Relaxed surfaces of NdZnGa3 (I-4m2)

Miller indices refer to the conventional cell with roughly a = 4.2 Å, c = 10.8 Å. A slab's termination, or an adsorbate's site, needn't be the most stable one. Unless it was free, the lattice is the bulk crystal's, which may come from another functional.

A (112) slab (18 Ga, 6 Nd and 6 Zn atoms), relaxed in r2SCAN:
30
Lattice="6.0204 0 0 0 6.0746 0 0 0 29.8066" pbc="T T F"
Ga 0.033 3.189 7.83
Zn 1.715 1.414 8.229
Ga 4.283 1.424 8.194
Nd 3.016 4.402 8.446
Ga 0.007 5.601 8.482
Ga 3.022 1.944 10.464
Ga 1.371 0.014 10.797
Zn 4.642 0.015 10.802
Nd 6.013 3.077 11.048
Ga 3.01 4.207 11.519
Ga 0.005 0.455 12.986
Nd 3.006 1.573 13.628
Zn 1.577 4.637 13.609
Ga 4.433 4.642 13.613
Ga 6.013 2.673 14.104
Ga 3.003 5.109 15.702
Nd 6.016 0.135 16.179
Ga 1.423 3.141 16.194
Zn 4.587 3.146 16.198
Ga 3.015 1.253 16.821
Ga 0 3.575 18.287
Nd 3.003 4.705 18.759
Zn 1.632 1.693 19.004
Ga 4.381 1.694 19.009
Ga 0.012 5.838 19.342
Ga 3.017 2.181 21.324
Nd 0.006 3.381 21.361
Ga 1.273 0.284 21.613
Zn 4.725 0.294 21.578
Ga 3.044 4.593 21.977

A (110) slab (30 Ga, 10 Nd and 10 Zn atoms), relaxed in r2SCAN:
50
Lattice="6.0204 0 0 0 10.5526 0 0 0 30.5709" pbc="T T F"
Ga 0.034 4.047 8.06
Nd 3.01 5.276 8.093
Ga 5.986 6.506 8.06
Ga 4.278 2.579 9.1
Ga 1.742 7.973 9.1
Zn 1.742 2.618 9.179
Zn 4.279 7.934 9.179
Ga 0.021 1.241 10.362
Ga 6 9.312 10.362
Nd 3.01 0 10.671
Ga 3.059 4.044 10.977
Nd 0 5.276 11.037
Ga 2.961 6.509 10.977
Ga 1.373 2.616 12.22
Zn 4.683 2.603 12.222
Zn 1.337 7.95 12.222
Ga 4.648 7.936 12.22
Nd 0 0 13.633
Ga 3.027 1.24 13.599
Ga 2.994 9.313 13.599
Nd 3.01 5.276 13.946
Ga 0.025 4.044 13.952
Ga 5.996 6.509 13.952
Zn 1.635 2.638 15.285
Ga 4.418 2.638 15.285
Ga 1.602 7.914 15.285
Zn 4.385 7.914 15.285
Nd 3.01 0 16.625
Ga 0.025 1.232 16.619
Ga 5.996 9.32 16.619
Nd 0 5.276 16.938
Ga 3.027 4.037 16.972
Ga 2.994 6.516 16.972
Zn 4.683 2.674 18.349
Zn 1.337 7.879 18.349
Ga 1.373 2.66 18.351
Ga 4.648 7.893 18.351
Nd 0 0 19.534
Ga 3.059 1.233 19.594
Ga 2.961 9.32 19.594
Nd 3.01 5.276 19.9
Ga 0.021 4.036 20.209
Ga 6 6.517 20.209
Zn 1.742 2.658 21.392
Zn 4.279 7.895 21.392
Ga 4.278 2.697 21.471
Ga 1.742 7.856 21.471
Nd 3.01 0 22.478
Ga 0.034 1.23 22.511
Ga 5.986 9.323 22.511

A (103) slab (18 Ga, 6 Nd and 6 Zn atoms), relaxed in r2SCAN with the first 10 atoms held:
30
Lattice="4.257 0 0 -2.1285 8.2834 0 0 0 30.4339" pbc="T T F"
Zn 0 3.4 13.183
Ga 0 0.859 13.449
Nd 0 6.722 13.861
Ga 2.129 4.301 14.273
Ga 2.129 1.76 14.539
Zn 0 0.119 15.895
Ga 2.129 5.861 16.161
Nd 0 3.44 16.573
Ga 2.129 1.019 16.985
Ga 0 6.761 17.251
Ga 0 7.229 7.802
Zn 2.129 1.521 8.044
Ga 0 2.717 8.529
Nd 2.129 5.034 8.568
Ga 0 0.055 8.974
Zn 0 6.712 10.422
Ga 0 4.069 10.687
Nd 2.129 1.692 11.199
Ga 2.129 7.616 11.51
Ga 2.129 5.061 11.81
Zn 2.129 5.117 18.621
Ga 2.129 2.58 18.893
Nd 0 0.179 19.232
Ga 0 6.052 19.762
Ga 0 3.409 20.081
Zn 2.129 1.878 21.416
Ga 0 7.534 21.834
Nd 2.129 5.195 21.882
Ga 0 0.427 22.488
Ga 0 2.955 22.728

A (100) slab (18 Ga, 6 Nd and 6 Zn atoms), relaxed in r2SCAN:
30
Lattice="4.257 0 0 0 10.5526 0 0 0 26.1626" pbc="T T F"
Ga 2.129 8.005 7.515
Zn 2.129 2.616 7.639
Ga 0 4.005 7.554
Ga 0 6.592 7.723
Nd 0 10.424 7.891
Ga 2.129 1.216 9.794
Ga 0 2.724 9.801
Nd 2.129 5.324 9.865
Zn 0 7.865 9.927
Ga 2.129 9.271 9.854
Zn 2.129 2.624 11.946
Nd 0 0.011 12.016
Ga 0 4.04 12.007
Ga 2.129 7.933 12.025
Ga 0 6.494 12.061
Ga 2.129 1.218 14.102
Ga 0 2.657 14.137
Nd 2.129 5.287 14.146
Zn 0 7.9 14.216
Ga 2.129 9.316 14.156
Zn 2.129 2.589 16.236
Nd 0 0.048 16.297
Ga 0 3.995 16.308
Ga 0 6.493 16.369
Ga 2.129 8 16.362
Nd 2.129 5.147 18.272
Ga 2.129 1.315 18.439
Zn 0 7.892 18.524
Ga 0 2.729 18.648
Ga 2.129 9.281 18.609
